Relaxed structures: Pnma Pt3Ge2(100) on R-3m Sb(0001)

3 cells of Pt3Ge2(100) on 10 of Sb(0001), with [010] along [10-10]; the film is strained by +4.9% and −0.9% in the plane and −1.6% along its normal. The learned potential PET-MAD placed the film on the substrate, for up to three pairs of terminations. DFT then relaxed up to 6 Å on each side of the interface, with the rest of the substrate held and the rest of the film rigid, and the same atoms of each slab alone.

The interface (48 Ge, 72 Pt and 80 Sb atoms), relaxed in r2SCAN+rVV10:
200
Lattice="0 7.4992 0 -21.6483 0 0 0 0 38.4" pbc="T T F"
Sb -17.318 0.005 6.519
Sb -12.988 0.005 6.519
Sb -8.659 0.005 6.519
Sb -4.329 0.005 6.519
Sb 0.001 0.005 6.519
Sb -19.483 3.755 6.519
Sb -15.153 3.755 6.519
Sb -10.823 3.755 6.519
Sb -6.494 3.755 6.519
Sb -2.164 3.755 6.519
Sb -19.481 1.255 8.02
Sb -15.151 1.255 8.02
Sb -10.821 1.255 8.02
Sb -6.492 1.255 8.02
Sb -2.162 1.255 8.02
Sb -21.645 5.004 8.02
Sb -17.316 5.004 8.02
Sb -12.986 5.004 8.02
Sb -8.656 5.004 8.02
Sb -4.327 5.004 8.02
Sb -21.643 2.503 10.34
Sb -17.314 2.503 10.34
Sb -12.984 2.503 10.34
Sb -8.654 2.503 10.34
Sb -4.325 2.503 10.34
Sb -19.479 6.253 10.34
Sb -15.149 6.253 10.34
Sb -10.819 6.253 10.34
Sb -6.49 6.253 10.34
Sb -2.16 6.253 10.34
Sb -17.319 0 11.829
Sb -12.989 0 11.829
Sb -8.659 0 11.829
Sb -4.33 0 11.829
Sb 0 0 11.829
Sb -19.483 3.75 11.829
Sb -15.154 3.75 11.829
Sb -10.824 3.75 11.829
Sb -6.495 3.75 11.829
Sb -2.165 3.75 11.829
Sb -19.483 1.25 14.091
Sb -15.154 1.25 14.091
Sb -10.824 1.25 14.091
Sb -6.495 1.25 14.091
Sb -2.165 1.25 14.091
Sb -17.319 4.999 14.091
Sb -12.989 4.999 14.091
Sb -8.659 4.999 14.091
Sb -4.33 4.999 14.091
Sb 0 4.999 14.091
Sb -17.278 2.524 15.627
Sb -12.954 2.52 15.638
Sb -8.659 2.535 15.62
Sb -4.365 2.52 15.637
Sb -0.042 2.524 15.627
Sb -19.484 6.272 15.597
Sb -15.189 6.263 15.628
Sb -10.878 6.268 15.631
Sb -6.442 6.268 15.629
Sb -2.131 6.263 15.629
Sb -10.758 3.702 17.714
Sb -6.56 3.7 17.713
Sb -21.607 7.404 17.672
Sb -17.357 7.406 17.673
Sb -8.657 7.388 17.722
Sb -19.485 3.591 17.817
Sb -13.037 7.444 17.888
Sb -4.279 7.449 17.889
Sb -15.079 3.687 17.985
Sb -2.239 3.69 17.985
Sb -10.792 1.212 19.15
Sb -6.525 1.212 19.155
Sb -21.622 4.992 19.198
Sb -17.346 4.991 19.192
Sb -19.484 1.2 19.497
Sb -15.5 1.256 19.539
Sb -1.816 1.257 19.537
Sb -12.657 5.083 19.537
Sb -8.656 5.083 19.498
Sb -4.661 5.085 19.534
Pt -21.366 1.015 21.384
Pt -17.599 1.013 21.382
Pt -10.542 5.436 21.388
Pt -6.774 5.435 21.39
Pt -13.996 0.853 21.631
Pt -3.319 0.854 21.628
Pt -10.447 0.836 21.659
Pt -6.867 0.83 21.666
Pt -14.105 5.507 21.681
Pt -3.208 5.503 21.672
Pt -21.243 5.596 21.673
Pt -17.718 5.589 21.667
Ge -10.445 3.183 22.349
Ge -21.285 3.234 22.372
Ge -17.681 3.232 22.366
Ge -14.062 3.172 22.419
Ge -6.871 3.181 22.357
Ge -3.253 3.172 22.412
Ge -8.66 6.878 22.529
Ge -19.477 7.043 22.548
Ge -12.23 6.908 22.596
Ge -5.077 6.905 22.597
Ge -15.894 6.975 22.567
Ge -1.427 6.974 22.567
Pt -19.483 1.801 23.616
Pt -15.955 1.788 23.648
Pt -1.365 1.786 23.649
Pt -8.661 4.594 23.604
Pt -12.293 1.8 23.672
Pt -8.662 1.793 23.652
Pt -5.019 1.801 23.67
Pt -19.481 4.592 23.658
Pt -15.848 4.58 23.658
Pt -12.144 4.584 23.666
Pt -5.17 4.586 23.668
Pt -1.475 4.58 23.656
Pt -15.918 6.936 25.105
Pt -12.238 6.941 25.123
Pt -8.688 6.928 25.093
Pt -5.006 6.942 25.124
Pt -1.459 6.935 25.106
Pt -19.443 6.956 25.108
Ge -21.274 1.284 25.535
Ge -14.086 1.278 25.534
Ge -6.856 1.308 25.524
Ge -10.46 1.369 25.541
Ge -17.677 5.015 25.545
Ge -21.283 5.079 25.529
Ge -14.068 5.105 25.534
Ge -6.864 5.11 25.547
Ge -17.687 1.347 25.555
Ge -3.228 1.342 25.551
Ge -10.451 5.048 25.566
Ge -3.246 5.042 25.551
Pt -19.508 3.185 25.978
Pt -15.822 3.189 25.976
Pt -12.31 3.195 25.987
Pt -8.622 3.207 25.96
Pt -5.062 3.193 25.987
Pt -1.409 3.191 25.976
Pt -19.497 0.869 27.479
Pt -15.867 0.874 27.463
Pt -12.281 0.869 27.479
Pt -8.65 0.874 27.463
Pt -5.065 0.869 27.479
Pt -1.434 0.874 27.463
Pt -19.495 5.517 27.48
Pt -15.866 5.516 27.464
Pt -12.279 5.517 27.48
Pt -8.65 5.516 27.464
Pt -5.063 5.517 27.48
Pt -1.434 5.516 27.464
Ge -19.487 3.193 28.527
Ge -15.867 3.193 28.495
Ge -12.271 3.193 28.527
Ge -8.65 3.193 28.495
Ge -5.055 3.193 28.527
Ge -1.434 3.193 28.495
Ge -17.663 6.944 28.64
Ge -10.447 6.944 28.64
Ge -3.231 6.944 28.64
Ge -21.303 6.945 28.657
Ge -14.087 6.945 28.657
Ge -6.871 6.945 28.657
Pt -21.298 1.734 29.631
Pt -17.667 1.737 29.624
Pt -14.082 1.734 29.631
Pt -10.451 1.737 29.624
Pt -6.866 1.734 29.631
Pt -3.235 1.737 29.624
Pt -17.669 4.65 29.623
Pt -10.453 4.65 29.623
Pt -3.237 4.65 29.623
Pt -21.299 4.654 29.625
Pt -14.083 4.654 29.625
Pt -6.867 4.654 29.625
Pt -21.585 6.943 31.237
Pt -17.399 6.941 31.227
Pt -14.369 6.943 31.237
Pt -10.183 6.941 31.227
Pt -7.153 6.943 31.237
Pt -2.967 6.941 31.227
Ge -19.48 1.138 31.439
Ge -12.264 1.138 31.439
Ge -5.047 1.138 31.439
Ge -19.483 5.251 31.436
Ge -12.267 5.251 31.436
Ge -5.051 5.251 31.436
Ge -15.874 4.826 31.546
Ge -8.658 4.826 31.546
Ge -1.442 4.826 31.546
Ge -15.877 1.563 31.551
Ge -8.661 1.563 31.551
Ge -1.445 1.563 31.551
Pt -20.994 3.194 31.907
Pt -18.005 3.194 31.904
Pt -13.778 3.194 31.907
Pt -10.788 3.194 31.904
Pt -6.562 3.194 31.907
Pt -3.572 3.194 31.904

The strained slab of Pnma Pt3Ge2(100) alone (48 Ge and 72 Pt atoms), relaxed in r2SCAN+rVV10:
120
Lattice="0 7.4992 0 -21.6483 0 0 0 0 24" pbc="T T F"
Pt -21.278 0.87 6.928
Pt -17.686 0.871 6.924
Pt -14.062 0.871 6.928
Pt -10.471 0.872 6.924
Pt -6.846 0.872 6.928
Pt -3.254 0.871 6.923
Pt -21.284 5.559 6.928
Pt -17.68 5.559 6.924
Pt -14.068 5.56 6.927
Pt -10.464 5.56 6.923
Pt -6.852 5.56 6.927
Pt -3.25 5.558 6.924
Ge -17.678 3.215 7.548
Ge -10.463 3.216 7.548
Ge -3.247 3.215 7.548
Ge -21.288 3.215 7.554
Ge -14.071 3.216 7.553
Ge -6.856 3.216 7.554
Ge -19.481 6.961 7.745
Ge -15.875 6.968 7.729
Ge -12.265 6.962 7.745
Ge -8.66 6.968 7.729
Ge -5.049 6.962 7.746
Ge -1.444 6.967 7.728
Pt -19.482 1.837 8.871
Pt -15.878 1.836 8.855
Pt -12.266 1.837 8.872
Pt -8.662 1.836 8.855
Pt -5.049 1.837 8.871
Pt -1.446 1.837 8.855
Pt -19.482 4.592 8.868
Pt -15.878 4.596 8.858
Pt -12.266 4.591 8.868
Pt -8.664 4.596 8.857
Pt -5.052 4.592 8.869
Pt -1.447 4.596 8.858
Pt -19.471 6.964 10.286
Pt -15.88 6.966 10.272
Pt -12.254 6.963 10.287
Pt -8.664 6.966 10.272
Pt -5.038 6.964 10.287
Pt -1.449 6.966 10.272
Ge -21.288 1.33 10.724
Ge -17.676 1.347 10.735
Ge -14.072 1.33 10.724
Ge -10.46 1.347 10.736
Ge -6.856 1.33 10.724
Ge -3.244 1.347 10.735
Ge -21.288 5.102 10.725
Ge -17.676 5.085 10.736
Ge -14.072 5.101 10.725
Ge -10.459 5.085 10.736
Ge -6.856 5.102 10.725
Ge -3.243 5.085 10.736
Pt -19.483 3.215 11.193
Pt -15.861 3.215 11.176
Pt -12.264 3.216 11.193
Pt -8.643 3.216 11.176
Pt -5.049 3.215 11.193
Pt -1.427 3.215 11.176
Pt -19.497 0.89 12.672
Pt -15.867 0.895 12.656
Pt -12.281 0.89 12.672
Pt -8.651 0.895 12.656
Pt -5.065 0.89 12.672
Pt -1.435 0.895 12.656
Pt -19.495 5.539 12.673
Pt -15.866 5.537 12.657
Pt -12.279 5.539 12.673
Pt -8.65 5.537 12.657
Pt -5.063 5.539 12.673
Pt -1.434 5.537 12.657
Ge -19.488 3.214 13.72
Ge -15.867 3.215 13.688
Ge -12.271 3.214 13.72
Ge -8.651 3.215 13.688
Ge -5.055 3.214 13.72
Ge -1.435 3.215 13.688
Ge -17.663 6.966 13.833
Ge -10.447 6.966 13.833
Ge -3.231 6.966 13.833
Ge -21.303 6.966 13.85
Ge -14.087 6.966 13.85
Ge -6.871 6.966 13.85
Pt -21.298 1.755 14.824
Pt -17.667 1.758 14.817
Pt -14.082 1.755 14.824
Pt -10.451 1.758 14.817
Pt -6.866 1.755 14.824
Pt -3.235 1.758 14.817
Pt -21.299 4.675 14.819
Pt -17.67 4.671 14.816
Pt -14.083 4.675 14.819
Pt -10.454 4.671 14.816
Pt -6.867 4.675 14.819
Pt -3.237 4.671 14.816
Pt -21.585 6.964 16.43
Pt -17.399 6.963 16.42
Pt -14.369 6.964 16.43
Pt -10.183 6.963 16.42
Pt -7.153 6.964 16.43
Pt -2.967 6.963 16.42
Ge -19.48 1.159 16.632
Ge -12.264 1.159 16.632
Ge -5.048 1.159 16.632
Ge -19.483 5.273 16.629
Ge -12.267 5.273 16.629
Ge -5.051 5.273 16.629
Ge -15.877 1.585 16.744
Ge -8.661 1.585 16.744
Ge -1.445 1.585 16.744
Ge -15.874 4.847 16.739
Ge -8.658 4.847 16.739
Ge -1.442 4.847 16.739
Pt -20.994 3.215 17.1
Pt -18.005 3.215 17.096
Pt -13.778 3.215 17.1
Pt -10.789 3.215 17.096
Pt -6.562 3.215 17.1
Pt -3.572 3.215 17.096

The interface (48 Ge, 72 Pt and 80 Sb atoms), relaxed in r2SCAN+rVV10:
200
Lattice="0 7.4992 0 -21.6483 0 0 0 0 38.4" pbc="T T F"
Sb -17.318 0.005 6.536
Sb -12.988 0.005 6.536
Sb -8.659 0.005 6.536
Sb -4.329 0.005 6.536
Sb 0.001 0.005 6.536
Sb -19.483 3.755 6.536
Sb -15.153 3.755 6.536
Sb -10.823 3.755 6.536
Sb -6.494 3.755 6.536
Sb -2.164 3.755 6.536
Sb -19.481 1.255 8.037
Sb -15.151 1.255 8.037
Sb -10.821 1.255 8.037
Sb -6.492 1.255 8.037
Sb -2.162 1.255 8.037
Sb -21.645 5.004 8.037
Sb -17.316 5.004 8.037
Sb -12.986 5.004 8.037
Sb -8.656 5.004 8.037
Sb -4.327 5.004 8.037
Sb -21.643 2.503 10.357
Sb -17.314 2.503 10.357
Sb -12.984 2.503 10.357
Sb -8.654 2.503 10.357
Sb -4.325 2.503 10.357
Sb -19.479 6.253 10.357
Sb -15.149 6.253 10.357
Sb -10.819 6.253 10.357
Sb -6.49 6.253 10.357
Sb -2.16 6.253 10.357
Sb -17.319 0 11.846
Sb -12.989 0 11.846
Sb -8.659 0 11.846
Sb -4.33 0 11.846
Sb 0 0 11.846
Sb -19.483 3.75 11.846
Sb -15.154 3.75 11.846
Sb -10.824 3.75 11.846
Sb -6.495 3.75 11.846
Sb -2.165 3.75 11.846
Sb -19.483 1.25 14.108
Sb -15.154 1.25 14.108
Sb -10.824 1.25 14.108
Sb -6.495 1.25 14.108
Sb -2.165 1.25 14.108
Sb -17.319 4.999 14.108
Sb -12.989 4.999 14.108
Sb -8.659 4.999 14.108
Sb -4.33 4.999 14.108
Sb 0 4.999 14.108
Sb -17.304 2.485 15.611
Sb -12.969 2.502 15.635
Sb -4.349 2.505 15.646
Sb -0.002 2.499 15.608
Sb -10.825 6.231 15.572
Sb -6.463 6.244 15.609
Sb -8.656 2.478 15.657
Sb -19.481 6.246 15.651
Sb -15.221 6.288 15.682
Sb -2.128 6.273 15.656
Sb -21.624 7.376 17.728
Sb -8.654 7.363 17.698
Sb -2.096 3.772 17.847
Sb -12.938 7.4 17.803
Sb -4.321 7.413 17.819
Sb -19.486 3.67 17.928
Sb -15.217 3.795 17.861
Sb -10.86 3.839 17.944
Sb -17.397 0.01 17.988
Sb -6.479 3.822 17.962
Sb -10.71 1.23 19.119
Sb -6.573 1.204 19.118
Sb -15.049 1.237 19.209
Sb -2.088 1.273 19.291
Sb -21.577 5.004 19.349
Sb -17.372 4.992 19.401
Sb -13.128 4.975 19.488
Sb -4.181 4.971 19.463
Sb -19.901 1.395 19.734
Sb -8.695 4.975 19.662
Pt -0.385 1.451 21.355
Pt -7.058 1.241 21.621
Pt -18.102 1.323 21.615
Pt -14.169 1.31 21.612
Pt -10.172 1.273 21.612
Pt -3.239 1.287 21.632
Ge -12.124 2.943 22.035
Pt -21.286 5.115 21.952
Pt -17.49 5.05 22.015
Ge -5.078 2.939 22.07
Ge -8.588 3.286 22.105
Pt -13.65 5.062 22.128
Pt -3.576 5.065 22.076
Ge -12.133 7.165 22.073
Ge -5.075 7.156 22.122
Ge -19.378 3.335 22.25
Ge -15.642 3.276 22.215
Ge -1.542 3.44 22.236
Ge -19.336 6.794 22.231
Ge -15.628 6.819 22.197
Ge -8.606 6.75 22.179
Ge -1.515 6.835 22.199
Pt -10.638 5.071 22.275
Pt -6.58 5.059 22.314
Pt -21.25 2.843 23.817
Pt -21.224 7.358 23.78
Pt -17.511 2.821 23.895
Pt -13.882 2.806 23.938
Pt -10.369 2.788 23.93
Pt -6.806 2.762 23.947
Pt -17.49 7.304 23.879
Pt -3.247 2.817 23.954
Pt -13.898 7.33 23.952
Pt -3.224 7.309 23.965
Pt -10.379 7.354 23.973
Pt -6.805 7.359 23.99
Ge -21.211 5.092 24.931
Ge -10.384 5.063 24.941
Ge -6.777 5.058 24.948
Ge -19.416 1.324 25.004
Ge -15.75 1.32 25.036
Ge -1.359 1.325 25.017
Ge -17.571 5.064 24.979
Ge -13.941 5.065 24.953
Ge -3.201 5.064 24.991
Ge -12.144 1.32 25.09
Ge -8.598 1.322 25.062
Ge -4.997 1.316 25.082
Pt -19.402 3.643 26.036
Pt -1.369 3.652 26.044
Pt -19.392 6.5 26.031
Pt -1.353 6.492 26.042
Pt -15.741 3.65 26.056
Pt -12.145 3.652 26.098
Pt -8.58 3.66 26.076
Pt -5.011 3.652 26.1
Pt -15.752 6.486 26.059
Pt -12.155 6.48 26.102
Pt -8.582 6.473 26.087
Pt -4.998 6.48 26.105
Pt -15.753 1.32 27.538
Pt -8.537 1.32 27.538
Pt -1.321 1.32 27.538
Pt -19.452 1.319 27.561
Pt -12.236 1.319 27.561
Pt -5.019 1.319 27.561
Ge -17.593 3.15 28.009
Ge -10.377 3.15 28.009
Ge -3.161 3.15 28.009
Ge -21.202 3.226 28.028
Ge -13.986 3.226 28.028
Ge -6.77 3.226 28.028
Ge -21.202 6.909 28.02
Ge -13.986 6.909 28.02
Ge -6.77 6.909 28.02
Ge -17.592 6.987 28.004
Ge -10.376 6.987 28.004
Ge -3.16 6.987 28.004
Pt -19.376 5.07 28.489
Pt -15.826 5.067 28.465
Pt -12.16 5.07 28.489
Pt -8.61 5.067 28.465
Pt -4.944 5.07 28.489
Pt -1.394 5.067 28.465
Pt -19.382 2.703 29.892
Pt -15.798 2.699 29.878
Pt -12.166 2.703 29.892
Pt -8.582 2.699 29.878
Pt -4.95 2.703 29.892
Pt -1.365 2.699 29.878
Pt -19.378 7.433 29.894
Pt -15.793 7.432 29.874
Pt -12.162 7.433 29.894
Pt -8.577 7.432 29.874
Pt -4.946 7.433 29.894
Pt -1.361 7.432 29.874
Ge -15.787 5.065 31.023
Ge -8.571 5.065 31.023
Ge -1.355 5.065 31.023
Ge -19.391 5.071 31.053
Ge -12.175 5.071 31.053
Ge -4.959 5.071 31.053
Ge -21.199 1.317 31.177
Ge -17.586 1.317 31.205
Ge -13.983 1.317 31.177
Ge -10.37 1.317 31.205
Ge -6.767 1.317 31.177
Ge -3.154 1.317 31.205
Pt -21.204 3.654 31.843
Pt -13.988 3.654 31.843
Pt -6.772 3.654 31.843
Pt -21.208 6.48 31.846
Pt -13.992 6.48 31.846
Pt -6.776 6.48 31.846
Pt -17.584 3.657 31.855
Pt -10.368 3.657 31.855
Pt -3.152 3.657 31.855
Pt -17.578 6.477 31.859
Pt -10.362 6.477 31.859
Pt -3.146 6.477 31.859

The strained slab of Pnma Pt3Ge2(100) alone (48 Ge and 72 Pt atoms), relaxed in r2SCAN+rVV10:
120
Lattice="0 7.4992 0 -21.6483 0 0 0 0 24" pbc="T T F"
Pt -21.192 1.317 6.833
Pt -17.605 1.317 6.846
Pt -13.974 1.317 6.831
Pt -10.385 1.317 6.846
Pt -6.763 1.317 6.829
Pt -3.172 1.317 6.851
Ge -19.397 2.992 7.206
Ge -15.791 2.979 7.158
Ge -12.178 2.991 7.208
Ge -8.576 2.982 7.151
Ge -4.967 2.992 7.206
Ge -1.36 2.98 7.162
Ge -19.397 7.14 7.207
Ge -12.178 7.141 7.209
Ge -4.967 7.141 7.207
Ge -15.791 7.153 7.16
Ge -8.576 7.15 7.152
Ge -1.36 7.152 7.163
Pt -15.872 5.065 8.384
Pt -8.672 5.066 8.371
Pt -1.431 5.066 8.393
Pt -19.337 5.066 8.469
Pt -12.113 5.066 8.47
Pt -4.913 5.066 8.47
Pt -21.214 2.823 9.148
Pt -13.999 2.824 9.146
Pt -6.787 2.823 9.145
Pt -21.215 7.308 9.147
Pt -13.999 7.308 9.145
Pt -6.788 7.309 9.144
Pt -17.581 2.803 9.177
Pt -10.363 2.801 9.18
Pt -3.152 2.805 9.178
Pt -17.581 7.329 9.176
Pt -10.363 7.331 9.179
Pt -3.152 7.327 9.177
Ge -19.411 1.318 10.271
Ge -15.776 1.317 10.266
Ge -12.195 1.318 10.271
Ge -8.561 1.317 10.267
Ge -4.982 1.318 10.271
Ge -1.348 1.317 10.266
Ge -21.215 5.066 10.267
Ge -14.001 5.066 10.258
Ge -6.795 5.066 10.253
Ge -17.576 5.065 10.361
Ge -10.359 5.066 10.365
Ge -3.15 5.066 10.362
Pt -19.413 3.62 11.339
Pt -15.764 3.621 11.347
Pt -12.2 3.621 11.338
Pt -4.989 3.621 11.338
Pt -1.336 3.622 11.346
Pt -19.412 6.514 11.338
Pt -15.765 6.513 11.346
Pt -12.199 6.514 11.337
Pt -8.55 6.512 11.35
Pt -4.988 6.514 11.336
Pt -1.337 6.513 11.345
Pt -8.549 3.622 11.35
Pt -19.442 1.317 12.839
Pt -15.744 1.318 12.816
Pt -12.226 1.317 12.839
Pt -8.528 1.318 12.816
Pt -5.01 1.317 12.839
Pt -1.312 1.318 12.816
Ge -17.583 3.147 13.287
Ge -10.367 3.147 13.287
Ge -3.151 3.147 13.287
Ge -21.193 3.224 13.306
Ge -13.977 3.224 13.306
Ge -6.761 3.224 13.306
Ge -21.192 6.907 13.298
Ge -13.976 6.907 13.298
Ge -6.76 6.907 13.298
Ge -17.582 6.985 13.282
Ge -10.366 6.985 13.282
Ge -3.15 6.985 13.282
Pt -15.817 5.065 13.743
Pt -8.601 5.065 13.743
Pt -1.384 5.065 13.743
Pt -19.366 5.067 13.767
Pt -12.15 5.067 13.767
Pt -4.934 5.067 13.767
Pt -19.372 2.701 15.17
Pt -15.788 2.697 15.156
Pt -12.156 2.701 15.17
Pt -8.572 2.697 15.156
Pt -4.94 2.701 15.17
Pt -1.356 2.697 15.156
Pt -19.368 7.431 15.172
Pt -15.783 7.43 15.152
Pt -12.152 7.431 15.172
Pt -8.567 7.43 15.152
Pt -4.936 7.431 15.172
Pt -1.351 7.43 15.152
Ge -19.382 5.069 16.331
Ge -15.778 5.063 16.301
Ge -12.166 5.069 16.331
Ge -8.562 5.063 16.301
Ge -4.95 5.069 16.331
Ge -1.346 5.063 16.301
Ge -21.189 1.315 16.455
Ge -17.576 1.315 16.483
Ge -13.973 1.315 16.455
Ge -10.36 1.315 16.483
Ge -6.757 1.315 16.455
Ge -3.144 1.315 16.483
Pt -21.194 3.652 17.121
Pt -17.575 3.655 17.133
Pt -13.978 3.652 17.121
Pt -10.359 3.655 17.133
Pt -6.762 3.652 17.121
Pt -3.143 3.655 17.133
Pt -21.198 6.478 17.123
Pt -17.569 6.475 17.137
Pt -13.982 6.478 17.123
Pt -10.352 6.475 17.137
Pt -6.766 6.478 17.123
Pt -3.136 6.475 17.137
